Relaxed point defects in InSbS3 (Pnma)

Each is one defect in a periodic cell, named by the atoms that it adds and removes. Nearby atoms may have rearranged, and its site needn't be the most stable one. Unless it was free, the lattice is the bulk crystal's, which may come from another functional.

One interstitial O atom (In12OS36Sb12), loosely relaxed in r2SCAN+rVV10:
61
Lattice="9.3254 -3.824 0 0 -11.4719 0 0 0 -13.2766" pbc="T T T"
S 6.128 -10.512 -13.055
S 6.124 -2.894 -13.068
In 1.401 -10.498 -12.692
In 1.441 -6.688 -12.714
In 1.371 -2.854 -12.716
O 5.373 -6.669 -11.928
S 9.276 -12.402 -11.754
S 9.279 -8.609 -11.776
S 9.231 -4.763 -11.786
Sb 4.339 -8.569 -11.157
Sb 4.334 -4.785 -11.195
Sb 4.222 -12.429 -11.117
S 2.693 -10.553 -10.43
S 2.769 -6.681 -10.429
S 2.66 -2.815 -10.449
S 7.519 -14.34 -9.396
S 7.522 -10.501 -9.389
S 7.555 -6.695 -9.386
Sb 9.064 -12.416 -8.681
Sb 9.1 -4.769 -8.675
Sb 9.098 -8.598 -8.634
S 4.658 -12.412 -8.198
S 4.676 -8.57 -8.174
S 4.668 -4.776 -8.178
In 6.099 -10.507 -7.201
In 6.131 -6.668 -7.205
In 6.099 -2.856 -7.204
S 1.461 -10.529 -6.901
S 1.478 -6.697 -6.885
S 1.452 -2.875 -6.896
S 7.866 -12.42 -6.42
S 7.871 -8.6 -6.407
S 7.878 -4.766 -6.425
In 3.216 -12.441 -6.089
In 3.221 -8.64 -6.093
In 3.218 -4.772 -6.088
S 4.651 -10.545 -5.109
S 4.646 -6.709 -5.098
S 4.647 -2.872 -5.109
Sb 0.254 -10.525 -4.665
Sb 0.248 -6.705 -4.662
Sb 0.247 -2.872 -4.645
S 1.807 -8.608 -3.919
S 1.794 -4.781 -3.901
S 1.79 -0.958 -3.896
S 6.391 -12.434 -2.758
S 6.404 -8.618 -2.806
S 6.39 -4.773 -2.82
Sb 4.821 -6.703 -2.254
Sb 4.855 -2.869 -1.954
Sb 4.866 -10.538 -1.944
S 0.022 -10.464 -1.599
S 0.031 -6.765 -1.601
S 9.273 -6.709 -1.593
In 7.936 -8.729 -0.658
In 7.925 -4.685 -0.678
In 7.832 -12.436 -0.579
S 3.143 -12.416 -0.201
S 3.193 -8.583 -0.182
S 3.175 -4.78 -0.21
S 6.244 -6.703 -0.006

One interstitial O atom (In12OS36Sb12, charge +2), loosely relaxed in r2SCAN+rVV10:
61
Lattice="9.3254 -3.824 0 0 -11.4719 0 0 0 -13.2766" pbc="T T T"
S 6.35 -6.734 -13.064
S 6.095 -10.546 -12.994
S 6.084 -2.834 -12.936
In 1.443 -10.509 -12.732
In 1.454 -6.719 -12.663
In 1.52 -2.956 -12.67
S 0.062 -1.041 -11.791
S 0.012 -8.618 -11.651
S 0.01 -4.766 -11.745
Sb 4.384 -12.433 -11.221
Sb 4.38 -8.613 -11.217
Sb 4.397 -4.801 -11.12
S 2.831 -10.53 -10.527
S 2.829 -6.699 -10.45
S 2.857 -2.893 -10.447
S 7.415 -10.435 -9.393
S 7.436 -6.622 -9.396
S 7.476 -14.296 -9.341
Sb 8.992 -12.33 -8.651
Sb 8.943 -8.542 -8.581
Sb 8.994 -4.728 -8.621
S 4.507 -8.557 -8.166
S 4.515 -12.356 -8.124
S 4.585 -4.687 -8.118
In 5.961 -10.432 -7.181
In 5.958 -6.668 -7.242
In 5.959 -2.736 -7.162
S 1.339 -10.429 -6.875
S 1.416 -6.559 -6.719
S 1.378 -2.897 -6.65
S 7.745 -12.289 -6.406
S 7.703 -8.516 -6.392
S 7.768 -4.715 -6.386
In 3.098 -12.357 -5.969
In 3.12 -8.551 -6.02
In 3.211 -4.769 -5.95
S 4.544 -10.469 -5.023
S 4.643 -6.693 -5.037
S 4.554 -2.823 -4.985
Sb 0.022 -10.325 -4.717
Sb 9.187 -6.351 -4.734
Sb 0.198 -6.658 -4.483
S 1.473 -0.73 -3.909
S 1.649 -8.59 -3.843
S 2.116 -5.299 -3.358
S 6.473 -12.433 -2.708
S 6.58 -8.637 -2.748
S 6.576 -4.798 -2.69
S 1.457 -3.47 -2.674
Sb 4.951 -10.516 -1.997
Sb 5.034 -6.725 -1.977
Sb 4.935 -2.864 -1.96
S 9.271 -14.368 -1.493
S 9.308 -10.614 -1.481
O 0.486 -3.481 -1.4
In 7.859 -12.452 -0.457
In 7.904 -8.735 -0.517
In 7.753 -4.616 -0.377
S 3.201 -12.497 -0.232
S 3.212 -8.594 -0.202
S 3.284 -4.837 -0.149

One interstitial O atom (In12OS36Sb12, charge +4), loosely relaxed in r2SCAN+rVV10:
61
Lattice="9.3254 -3.824 0 0 -11.4719 0 0 0 -13.2766" pbc="T T T"
S 5.988 -10.405 -12.957
S 5.944 -6.678 -13.01
S 6.087 -2.953 -13.038
In 1.418 -2.871 -12.827
In 1.5 -10.473 -12.744
In 1.478 -6.701 -12.666
S 9.317 -4.699 -11.899
S 9.285 -8.639 -11.81
S 9.318 -12.46 -11.748
Sb 4.278 -4.747 -11.171
Sb 4.254 -12.429 -11.13
Sb 4.331 -8.583 -11.113
S 2.685 -2.861 -10.489
S 2.759 -10.501 -10.427
S 2.766 -6.682 -10.403
S 7.564 -14.43 -9.418
S 7.555 -10.558 -9.409
S 7.643 -6.749 -9.289
Sb 9.089 -12.485 -8.751
Sb 9.186 -8.699 -8.677
Sb 9.205 -4.799 -8.696
S 4.641 -12.457 -8.188
S 4.78 -8.658 -8.202
S 4.694 -4.794 -8.152
In 6.107 -2.863 -7.255
In 6.136 -10.624 -7.204
In 6.07 -6.707 -7.239
S 1.608 -10.57 -6.967
S 1.635 -6.824 -6.895
S 1.521 -2.952 -6.859
S 7.91 -12.498 -6.469
S 8.003 -8.787 -6.377
S 8.009 -4.753 -6.417
In 3.328 -8.693 -6.149
In 3.275 -12.541 -6.013
In 3.292 -4.797 -6.001
S 4.671 -10.572 -5.059
S 4.728 -6.778 -5.07
S 4.764 -2.915 -5.052
Sb 0.162 -10.778 -5.008
Sb 0.189 -6.613 -4.923
Sb 0.27 -2.958 -4.62
S 1.755 -4.868 -3.888
S 1.713 -1.014 -3.897
S 2.032 -8.698 -3.492
S 6.468 -8.65 -2.691
S 6.52 -4.754 -2.735
S 6.456 -12.422 -2.574
S 0.247 -8.882 -2.508
Sb 4.891 -6.704 -2.127
Sb 4.889 -2.886 -2.053
Sb 4.824 -10.525 -2.003
S 0.004 -6.986 -1.555
S 9.212 -6.755 -1.579
O 0.312 -9.978 -1.441
In 7.69 -4.952 -0.462
In 7.652 -8.468 -0.406
S 3.154 -12.396 -0.223
S 3.187 -8.581 -0.158
S 3.145 -4.789 -0.199
In 7.489 -12.348 -0.124

One interstitial O atom (In12OS36Sb12, charge -1, atomic moments summing to 0.7 μB), loosely relaxed in r2SCAN+rVV10:
61
Lattice="9.3254 -3.824 0 0 -11.4719 0 0 0 -13.2766" pbc="T T T"
S 6.255 -10.516 -13.029
S 6.204 -6.693 -13.041
S 6.193 -2.877 -13.04
In 1.632 -2.954 -12.777
In 1.552 -10.415 -12.728
In 1.59 -6.663 -12.736
S 0.124 -8.546 -11.706
S 0.155 -4.768 -11.716
S 0.088 -0.959 -11.735
Sb 4.748 -4.783 -11.519
Sb 4.443 -12.412 -11.242
Sb 4.466 -8.608 -11.192
S 3.006 -6.708 -10.559
S 3.002 -2.849 -10.582
S 2.88 -10.511 -10.51
O 6.375 -4.785 -10.33
S 7.352 -13.827 -9.495
S 7.359 -7.205 -9.475
Sb 8.133 -4.78 -9.49
S 7.626 -10.505 -9.302
Sb 9.133 -12.39 -8.557
Sb 9.143 -8.623 -8.525
S 4.616 -12.376 -8.124
S 4.596 -8.633 -8.113
S 4.448 -4.765 -8.099
In 6.09 -10.507 -7.152
In 5.975 -6.65 -7.232
In 6.001 -2.886 -7.241
S 1.473 -10.551 -6.855
S 1.469 -2.824 -6.869
S 1.453 -6.717 -6.782
S 7.74 -4.774 -6.762
S 7.857 -12.43 -6.349
S 7.853 -8.591 -6.334
In 3.212 -12.427 -6.01
In 3.18 -8.661 -5.988
In 3.19 -4.756 -5.955
S 4.682 -10.532 -5.012
S 4.622 -6.737 -5.012
S 4.673 -2.849 -5.015
Sb 0.227 -10.558 -4.698
Sb 0.131 -6.711 -4.654
Sb 0.205 -2.826 -4.727
S 1.685 -8.659 -3.856
S 1.658 -4.725 -3.885
S 1.78 -0.957 -3.856
S 6.492 -4.773 -2.774
S 6.589 -12.444 -2.727
S 6.595 -8.598 -2.736
Sb 5.061 -10.52 -2.003
Sb 4.968 -6.709 -2.035
Sb 4.945 -2.872 -2.031
S 0.055 -10.546 -1.494
S 0.099 -6.72 -1.548
S 0.053 -2.851 -1.509
S 3.161 -4.797 -0.584
In 7.933 -4.796 -0.59
In 7.997 -12.406 -0.521
In 8.025 -8.643 -0.532
S 3.246 -12.381 -0.226
S 3.337 -8.61 -0.229

One interstitial O atom (In12OS36Sb12, charge +1, atomic moments summing to 0.7 μB), loosely relaxed in r2SCAN+rVV10:
61
Lattice="9.3254 -3.824 0 0 -11.4719 0 0 0 -13.2766" pbc="T T T"
S 6.025 -6.747 -13.132
S 6.04 -2.901 -13.109
S 6.113 -10.55 -13.049
In 1.543 -10.454 -12.805
In 1.568 -2.989 -12.822
In 1.387 -6.718 -12.665
O 8.133 -4.809 -11.884
S 9.314 -12.509 -11.713
S 0.006 -4.735 -11.712
S 0.3 -0.983 -11.411
Sb 4.452 -12.452 -11.285
Sb 4.426 -8.61 -11.26
Sb 4.469 -4.828 -11.343
S 2.895 -2.902 -10.57
S 2.88 -10.55 -10.536
S 2.879 -6.709 -10.535
S 7.538 -10.542 -9.391
S 7.573 -14.396 -9.337
S 7.579 -6.692 -9.344
Sb 9.074 -12.451 -8.612
Sb 9.082 -8.627 -8.609
Sb 9.115 -4.805 -8.417
S 4.643 -12.437 -8.199
S 4.642 -8.622 -8.195
S 4.655 -4.793 -8.19
In 6.087 -10.533 -7.214
In 6.083 -6.717 -7.225
In 6.071 -2.875 -7.212
S 1.463 -2.912 -6.853
S 1.458 -10.545 -6.835
S 1.474 -6.727 -6.842
S 7.845 -12.444 -6.392
S 7.849 -8.632 -6.393
S 7.788 -4.802 -6.281
In 3.228 -12.456 -6.059
In 3.225 -8.648 -6.052
In 3.234 -4.83 -6.058
S 4.662 -10.559 -5.083
S 4.663 -6.755 -5.089
S 4.639 -2.898 -5.09
Sb 0.24 -10.553 -4.62
Sb 0.251 -6.732 -4.624
Sb 0.246 -2.908 -4.647
S 1.79 -8.645 -3.853
S 1.79 -4.808 -3.861
S 1.783 -0.987 -3.872
S 6.356 -4.81 -2.875
S 6.468 -12.466 -2.767
S 6.495 -8.644 -2.778
Sb 4.866 -6.781 -2.145
Sb 4.843 -2.86 -2.08
Sb 4.937 -10.553 -2.045
S 9.295 -14.433 -1.484
S 9.302 -10.557 -1.508
S 9.292 -6.682 -1.479
In 7.731 -4.818 -0.759
In 7.863 -12.472 -0.541
In 7.864 -8.637 -0.528
S 3.212 -12.445 -0.252
S 3.21 -4.852 -0.285
S 3.209 -8.6 -0.233

One interstitial O atom (In12OS36Sb12, charge +3, atomic moments summing to 0.7 μB), loosely relaxed in r2SCAN+rVV10:
61
Lattice="9.3254 -3.824 0 0 -11.4719 0 0 0 -13.2766" pbc="T T T"
S 6.22 -2.855 -13.065
S 5.984 -10.386 -12.95
S 6.035 -6.694 -12.996
In 1.437 -2.845 -12.751
In 1.568 -10.464 -12.741
In 1.41 -6.622 -12.707
S 0.03 -8.654 -11.801
S 0.027 -0.847 -11.834
S 9.3 -8.545 -11.672
Sb 4.338 -12.396 -11.153
Sb 4.362 -8.544 -11.151
Sb 4.31 -4.733 -11.208
S 2.778 -6.651 -10.464
S 2.765 -2.828 -10.474
S 2.815 -10.481 -10.448
S 7.501 -14.428 -9.434
S 7.52 -10.6 -9.396
S 7.549 -6.786 -9.32
Sb 9.107 -4.833 -8.8
Sb 9.058 -12.516 -8.688
Sb 9.134 -8.715 -8.712
S 4.597 -12.451 -8.175
S 4.638 -4.839 -8.164
S 4.663 -8.69 -8.144
In 6.023 -2.897 -7.27
In 6.085 -10.616 -7.186
In 6.001 -6.772 -7.221
S 1.512 -10.569 -6.889
S 1.464 -2.981 -6.868
S 1.552 -6.86 -6.823
S 7.892 -4.86 -6.5
S 7.851 -12.56 -6.445
S 7.941 -8.813 -6.365
In 3.215 -12.554 -6.012
In 3.269 -8.723 -5.993
In 3.228 -4.833 -6.019
S 4.7 -2.944 -5.061
Sb 9.271 -14.727 -5.04
S 4.657 -10.634 -5.039
S 4.681 -6.755 -5.041
Sb 0.166 -6.635 -4.785
Sb 0.209 -2.997 -4.65
S 1.718 -4.85 -3.867
S 1.63 -1.031 -3.937
S 2.144 -8.407 -3.457
S 0.492 -9.3 -2.669
S 6.428 -8.588 -2.713
S 6.567 -4.72 -2.724
S 6.506 -12.37 -2.641
Sb 4.85 -10.478 -1.993
Sb 4.911 -6.66 -2.041
Sb 4.968 -2.842 -2.026
O 0.743 -10.38 -1.61
S 9.207 -10.478 -1.462
S 9.271 -6.661 -1.534
In 7.826 -8.536 -0.486
In 7.728 -4.923 -0.427
In 7.632 -12.18 -0.284
S 3.201 -12.4 -0.198
S 3.223 -8.516 -0.176
S 3.169 -4.733 -0.206

One interstitial Mg atom (In12MgS36Sb12, charge +2), loosely relaxed in r2SCAN+rVV10:
61
Lattice="9.3254 -3.824 0 0 -11.4719 0 0 0 -13.2766" pbc="T T T"
S 6.178 -10.49 -13.112
S 6.133 -6.7 -13.088
S 6.162 -2.912 -13.116
In 1.563 -2.854 -12.877
In 1.521 -10.444 -12.808
In 1.51 -6.747 -12.808
S 0.033 -8.598 -11.77
S 0.01 -4.741 -11.813
S 0.008 -0.964 -11.817
Mg 7.895 -6.679 -11.471
Sb 4.405 -8.584 -11.298
Sb 4.403 -4.775 -11.345
Sb 4.4 -12.414 -11.226
S 2.842 -10.514 -10.557
S 2.845 -6.679 -10.578
S 2.846 -2.865 -10.587
S 7.554 -14.359 -9.366
S 7.566 -10.491 -9.363
S 7.596 -6.695 -9.151
Sb 9.062 -12.425 -8.643
Sb 9.175 -8.684 -8.413
Sb 9.154 -4.691 -8.43
S 4.625 -12.41 -8.216
S 4.648 -8.55 -8.143
S 4.644 -4.798 -8.144
In 6.078 -10.52 -7.224
In 6.064 -2.843 -7.225
In 6.054 -6.67 -7.087
S 1.426 -10.553 -6.864
S 1.458 -6.678 -6.864
S 1.426 -2.861 -6.853
S 7.847 -12.421 -6.414
S 7.83 -8.617 -6.315
S 7.817 -4.757 -6.321
In 3.215 -12.441 -6.07
In 3.195 -8.684 -6.08
In 3.175 -4.733 -6.07
S 4.653 -10.549 -5.097
S 4.644 -2.871 -5.092
S 4.576 -6.714 -5.02
Sb 0.23 -10.526 -4.586
Sb 0.235 -6.711 -4.623
Sb 0.242 -2.861 -4.564
S 1.802 -8.619 -3.913
S 1.783 -4.779 -3.873
S 1.802 -0.954 -3.871
S 6.516 -8.623 -2.897
S 6.503 -4.767 -2.902
S 6.488 -12.435 -2.795
Sb 4.96 -6.703 -2.375
Sb 4.935 -10.538 -2.064
Sb 4.931 -2.858 -2.078
S 0.053 -10.482 -1.605
S 0.054 -6.758 -1.61
S -0.001 -2.875 -1.622
In 7.939 -8.688 -0.735
In 7.926 -4.716 -0.738
In 7.878 -12.438 -0.563
S 3.258 -12.39 -0.271
S 3.267 -8.602 -0.279
S 3.209 -4.793 -0.297

One interstitial Mg atom (In12MgS36Sb12), loosely relaxed in r2SCAN+rVV10:
61
Lattice="9.3254 -3.824 0 0 -11.4719 0 0 0 -13.2766" pbc="T T T"
S 6.102 -10.507 -12.986
S 6.196 -6.629 -13.037
S 6.17 -2.968 -13.03
In 1.368 -10.477 -12.789
In 1.371 -2.878 -12.755
In 1.313 -6.684 -12.71
S 9.237 -4.733 -11.966
S 9.174 -12.456 -11.831
S 9.197 -8.57 -11.778
Sb 6.143 -4.82 -11.3
Sb 4.229 -12.474 -11.136
Sb 4.205 -8.527 -11.093
Mg 3.438 -4.788 -10.771
S 2.736 -10.514 -10.516
S 2.48 -2.594 -10.395
S 2.442 -6.958 -10.346
S 7.541 -14.342 -9.414
S 7.597 -10.504 -9.366
S 7.558 -6.696 -9.385
Sb 9.139 -12.396 -8.614
Sb 9.144 -8.619 -8.565
Sb 9.113 -4.769 -8.606
S 4.544 -4.756 -8.25
S 4.665 -12.39 -8.227
S 4.68 -8.605 -8.219
In 6.056 -6.647 -7.263
In 6.062 -2.864 -7.274
In 6.127 -10.517 -7.214
S 1.423 -6.71 -6.953
S 1.499 -10.528 -6.914
S 1.449 -2.842 -6.915
S 7.862 -12.443 -6.418
S 7.862 -8.586 -6.396
S 7.807 -4.764 -6.445
In 3.26 -12.429 -6.086
In 3.272 -8.646 -6.09
In 3.239 -4.779 -6.076
S 4.709 -10.538 -5.104
S 4.654 -6.712 -5.144
S 4.67 -2.876 -5.139
Sb 0.276 -10.515 -4.659
Sb 0.2 -6.704 -4.723
Sb 0.241 -2.867 -4.67
S 1.807 -8.582 -3.961
S 1.768 -4.793 -3.966
S 1.82 -0.958 -3.918
S 6.259 -4.784 -2.775
S 6.243 -12.505 -2.643
S 6.269 -8.538 -2.642
Sb 4.706 -6.627 -1.852
Sb 4.786 -10.52 -1.82
Sb 4.685 -2.946 -1.829
S 0.029 -10.427 -1.733
S 0.027 -2.972 -1.698
S 9.295 -10.536 -1.65
In 8.046 -4.785 -0.955
In 7.851 -12.391 -0.672
In 7.879 -8.669 -0.655
S 3.17 -12.437 -0.231
S 3.133 -8.569 -0.188
S 3.047 -4.803 -0.11

One interstitial Mg atom (In12MgS36Sb12, charge -2), loosely relaxed in r2SCAN+rVV10:
61
Lattice="9.3254 -3.824 0 0 -11.4719 0 0 0 -13.2766" pbc="T T T"
S 6.255 -6.594 -13.06
S 6.112 -2.906 -13.146
S 6.087 -10.527 -13.034
In 1.395 -2.888 -12.772
In 1.373 -10.501 -12.75
In 1.348 -6.692 -12.686
S 9.213 -4.746 -11.894
S 9.184 -12.465 -11.825
S 9.198 -8.568 -11.794
Sb 4.303 -12.497 -11.226
Sb 4.294 -8.537 -11.093
Sb 6.001 -5.112 -11.07
S 2.816 -10.555 -10.551
S 2.557 -2.607 -10.454
Mg 3.287 -4.908 -10.361
S 2.427 -7.13 -10.301
S 7.504 -14.347 -9.475
S 7.318 -6.611 -9.52
S 7.737 -10.468 -9.322
Sb 9.002 -4.811 -8.789
Sb 9.158 -12.419 -8.666
Sb 0.245 -4.91 -8.723
S 4.743 -12.346 -8.243
S 4.715 -8.601 -8.193
S 4.515 -4.752 -8.155
In 6.088 -2.838 -7.287
In 6.262 -10.453 -7.178
In 6.098 -6.691 -7.184
S 1.287 -6.56 -7.035
S 1.518 -2.845 -6.954
S 1.52 -10.505 -6.939
S 7.82 -4.79 -6.532
S 7.887 -12.472 -6.424
In 3.283 -12.417 -6.128
In 3.288 -8.705 -6.065
In 3.195 -4.729 -5.992
S 7.69 -8.55 -5.937
S 4.738 -10.556 -5.112
S 4.553 -6.699 -5.123
S 4.715 -2.852 -5.135
Sb 9.304 -10.401 -4.799
Sb 0.164 -2.859 -4.795
Sb 0.343 -10.51 -4.656
S 1.77 -8.555 -4.016
S 1.634 -4.77 -3.956
S 1.864 -0.954 -3.966
S 6.325 -12.405 -2.777
S 6.253 -4.806 -2.803
S 6.243 -8.488 -2.621
Sb 4.806 -2.839 -1.986
Sb 4.801 -10.464 -1.895
Sb 4.615 -6.562 -1.772
S 0.034 -10.458 -1.689
S 0.009 -2.915 -1.681
S 9.291 -10.579 -1.622
In 7.96 -4.759 -0.868
In 7.794 -12.441 -0.656
In 7.908 -8.674 -0.692
S 3.147 -12.438 -0.256
S 3.18 -8.575 -0.189
S 3.099 -4.853 -0.044

One interstitial Mg atom (In12MgS36Sb12, charge -1, atomic moments summing to 0.5 μB), loosely relaxed in r2SCAN+rVV10:
61
Lattice="9.3254 -3.824 0 0 -11.4719 0 0 0 -13.2766" pbc="T T T"
S 6.252 -6.586 -13.057
S 6.106 -2.891 -13.125
S 6.084 -10.489 -13.009
In 1.362 -10.473 -12.774
In 1.373 -2.865 -12.753
In 1.315 -6.691 -12.701
S 9.218 -4.723 -11.922
S 9.169 -12.457 -11.822
S 9.202 -8.567 -11.779
Sb 4.259 -12.471 -11.21
Sb 6.102 -4.985 -11.128
Sb 4.215 -8.472 -11.042
Mg 3.409 -4.842 -10.678
S 2.757 -10.517 -10.537
S 2.518 -2.598 -10.429
S 2.379 -6.992 -10.286
S 7.418 -6.634 -9.513
S 7.537 -14.361 -9.447
S 7.627 -10.513 -9.358
Sb 9.079 -4.8 -8.687
Sb 9.16 -12.408 -8.622
Sb 9.183 -8.625 -8.588
S 4.683 -12.388 -8.239
S 4.682 -8.625 -8.226
S 4.504 -4.748 -8.229
In 6.051 -6.66 -7.292
In 6.077 -2.867 -7.298
In 6.155 -10.522 -7.214
S 1.498 -10.55 -6.902
S 1.451 -6.767 -6.895
S 1.484 -2.88 -6.888
S 7.81 -4.801 -6.495
S 7.871 -12.46 -6.418
S 7.9 -8.602 -6.394
In 3.268 -12.431 -6.102
In 3.254 -8.633 -6.082
In 3.254 -4.784 -6.025
S 4.703 -10.52 -5.124
S 4.679 -6.721 -5.141
S 4.704 -2.86 -5.148
Sb 0.205 -6.731 -4.697
Sb 0.246 -2.888 -4.678
Sb 0.291 -10.536 -4.643
S 1.814 -8.632 -3.909
S 1.767 -4.809 -3.922
S 1.836 -0.974 -3.918
S 6.293 -12.394 -2.756
S 6.26 -4.773 -2.797
S 6.267 -8.497 -2.637
Sb 4.806 -10.464 -1.873
Sb 4.771 -2.843 -1.949
Sb 4.651 -6.56 -1.78
S 0.006 -10.44 -1.706
S 0.019 -2.941 -1.678
S 9.276 -10.567 -1.63
In 7.986 -4.764 -0.898
In 7.894 -8.67 -0.669
In 7.783 -12.425 -0.646
S 3.142 -12.415 -0.253
S 3.145 -8.537 -0.172
S 3.065 -4.83 -0.074

One interstitial Mg atom (In12MgS36Sb12, charge +1, atomic moments summing to 0.5 μB), loosely relaxed in r2SCAN+rVV10:
61
Lattice="9.3254 -3.824 0 0 -11.4719 0 0 0 -13.2766" pbc="T T T"
S 6.124 -10.51 -13.086
S 6.125 -2.888 -13.085
S 6.136 -6.705 -12.901
In 1.529 -2.86 -12.887
In 1.49 -10.442 -12.807
In 1.489 -6.742 -12.815
S 0.008 -8.586 -11.77
S 9.319 -8.579 -11.816
S 9.305 -4.78 -11.821
Mg 7.924 -6.681 -11.37
Sb 4.366 -12.417 -11.272
Sb 4.423 -8.584 -11.322
Sb 4.4 -4.77 -11.338
S 2.822 -10.511 -10.574
S 2.846 -6.682 -10.588
S 2.807 -2.866 -10.6
S 7.59 -14.36 -9.35
S 7.602 -10.489 -9.343
S 7.657 -6.702 -9.059
Sb 9.09 -12.424 -8.624
Sb 9.221 -8.696 -8.364
Sb 9.205 -4.674 -8.383
S 4.635 -12.408 -8.204
S 4.676 -8.572 -8.166
S 4.659 -4.776 -8.166
In 6.099 -10.523 -7.226
In 6.081 -2.837 -7.229
In 6.043 -6.665 -7.086
S 1.48 -6.69 -6.851
S 1.461 -10.537 -6.843
S 1.452 -2.868 -6.837
S 7.866 -12.421 -6.402
S 7.867 -8.64 -6.275
S 7.846 -4.733 -6.296
In 3.236 -12.438 -6.053
In 3.241 -8.66 -6.067
In 3.22 -4.757 -6.051
S 4.68 -10.55 -5.092
S 4.667 -2.871 -5.089
S 4.616 -6.713 -5.032
Sb 0.238 -10.52 -4.552
Sb 0.243 -6.71 -4.601
Sb 0.24 -2.868 -4.562
S 1.826 -8.618 -3.897
S 1.793 -4.781 -3.866
S 1.808 -0.953 -3.861
S 6.484 -12.438 -2.79
S 6.404 -8.607 -2.835
S 6.399 -4.786 -2.84
Sb 4.762 -6.705 -2.219
Sb 4.913 -10.537 -2.084
Sb 4.917 -2.859 -2.074
S 0.007 -10.501 -1.597
S 0 -6.735 -1.599
S 9.279 -6.704 -1.618
In 7.857 -8.667 -0.707
In 7.853 -4.739 -0.715
In 7.849 -12.436 -0.561
S 3.205 -12.401 -0.278
S 3.238 -8.585 -0.323
S 3.196 -4.801 -0.323

One interstitial Cu atom (CuIn12S36Sb12, charge +1), relaxed in r2SCAN+rVV10:
61
Lattice="9.3254 -3.824 0 0 -11.4719 0 0 0 -13.2766" pbc="T T T"
S 6.162 -10.489 -13.068
S 6.169 -2.9 -13.078
S 6.109 -6.723 -12.995
In 1.487 -10.461 -12.759
In 1.516 -2.846 -12.814
In 1.452 -6.686 -12.74
S 9.306 -8.509 -11.762
S 0.011 -0.971 -11.758
S 0.017 -8.585 -11.739
Cu 7.846 -6.588 -11.492
Sb 4.437 -8.567 -11.348
Sb 4.429 -4.769 -11.329
Sb 4.392 -12.403 -11.225
S 2.873 -6.671 -10.565
S 2.862 -2.86 -10.56
S 2.85 -10.505 -10.548
S 7.557 -14.337 -9.377
S 7.553 -10.49 -9.384
S 7.567 -6.676 -9.305
Sb 9.081 -12.407 -8.643
Sb 9.128 -8.627 -8.544
Sb 9.131 -4.721 -8.538
S 4.656 -12.403 -8.204
S 4.66 -8.552 -8.164
S 4.664 -4.777 -8.161
In 6.088 -10.494 -7.218
In 6.088 -2.844 -7.212
In 6.074 -6.669 -7.143
S 1.463 -10.525 -6.87
S 1.486 -6.672 -6.862
S 1.466 -2.859 -6.859
S 7.86 -12.408 -6.413
S 7.849 -8.578 -6.383
S 7.849 -4.769 -6.376
In 3.243 -12.432 -6.067
In 3.231 -8.633 -6.067
In 3.224 -4.748 -6.059
S 4.671 -10.529 -5.087
S 4.675 -2.866 -5.079
S 4.633 -6.698 -5.02
Sb 0.246 -10.513 -4.631
Sb 0.257 -6.688 -4.639
Sb 0.257 -2.855 -4.604
S 1.798 -8.6 -3.898
S 1.803 -4.766 -3.873
S 1.807 -0.94 -3.881
S 6.477 -12.424 -2.758
S 6.506 -8.606 -2.822
S 6.505 -4.768 -2.817
Sb 4.962 -6.691 -2.225
Sb 4.929 -10.52 -2.01
Sb 4.928 -2.863 -2.027
S 0.042 -10.494 -1.571
S 0.035 -6.714 -1.576
S 9.32 -6.69 -1.596
In 7.903 -12.425 -0.564
In 7.92 -8.64 -0.645
In 7.929 -4.738 -0.643
S 3.247 -12.398 -0.257
S 3.21 -8.588 -0.276
S 3.2 -4.771 -0.27

One interstitial Cu atom (CuIn12S36Sb12, charge +3, atomic moments summing to 1.5 μB), loosely relaxed in r2SCAN+rVV10:
61
Lattice="9.3254 -3.824 0 0 -11.4719 0 0 0 -13.2766" pbc="T T T"
S 6.089 -10.485 -13.078
S 6.08 -2.916 -13.076
S 6.159 -6.713 -12.994
In 1.48 -2.866 -12.858
In 1.434 -10.459 -12.771
In 1.442 -6.776 -12.799
S 9.203 -8.519 -11.763
S 9.207 -4.852 -11.788
S 9.277 -12.431 -11.747
Cu 7.814 -6.706 -11.42
Sb 4.355 -12.43 -11.257
Sb 4.353 -8.611 -11.329
Sb 4.342 -4.777 -11.322
S 2.782 -6.69 -10.566
S 2.792 -2.866 -10.571
S 2.79 -10.536 -10.547
S 7.627 -14.342 -9.34
S 7.637 -10.485 -9.339
S 7.715 -6.686 -9.237
Sb 9.134 -12.414 -8.578
Sb 9.239 -8.669 -8.428
Sb 9.222 -4.676 -8.44
S 4.683 -12.4 -8.213
S 4.686 -8.543 -8.159
S 4.7 -4.802 -8.149
In 6.122 -10.501 -7.223
In 6.114 -2.839 -7.218
In 6.121 -6.676 -7.126
S 1.478 -10.534 -6.832
S 1.508 -6.674 -6.833
S 1.489 -2.844 -6.844
S 7.888 -12.406 -6.376
S 7.884 -8.573 -6.331
S 7.875 -4.774 -6.337
In 3.277 -12.431 -6.06
In 3.242 -8.659 -6.068
In 3.232 -4.726 -6.061
S 4.701 -10.527 -5.096
S 4.701 -2.867 -5.086
S 4.633 -6.702 -5.028
Sb 0.283 -10.514 -4.554
Sb 0.282 -6.686 -4.592
Sb 0.294 -2.852 -4.565
S 1.833 -8.599 -3.868
S 1.835 -4.769 -3.846
S 1.847 -0.94 -3.847
S 6.471 -8.63 -2.868
S 6.463 -4.767 -2.867
S 6.427 -12.438 -2.757
Sb 4.923 -6.704 -2.388
Sb 4.879 -10.533 -2.051
Sb 4.875 -2.874 -2.049
S 9.307 -14.333 -1.572
S 9.298 -10.577 -1.575
S 9.276 -6.719 -1.612
In 7.857 -8.672 -0.691
In 7.848 -4.759 -0.689
In 7.81 -12.453 -0.539
S 3.167 -12.401 -0.264
S 3.185 -8.612 -0.29
S 3.122 -4.818 -0.27
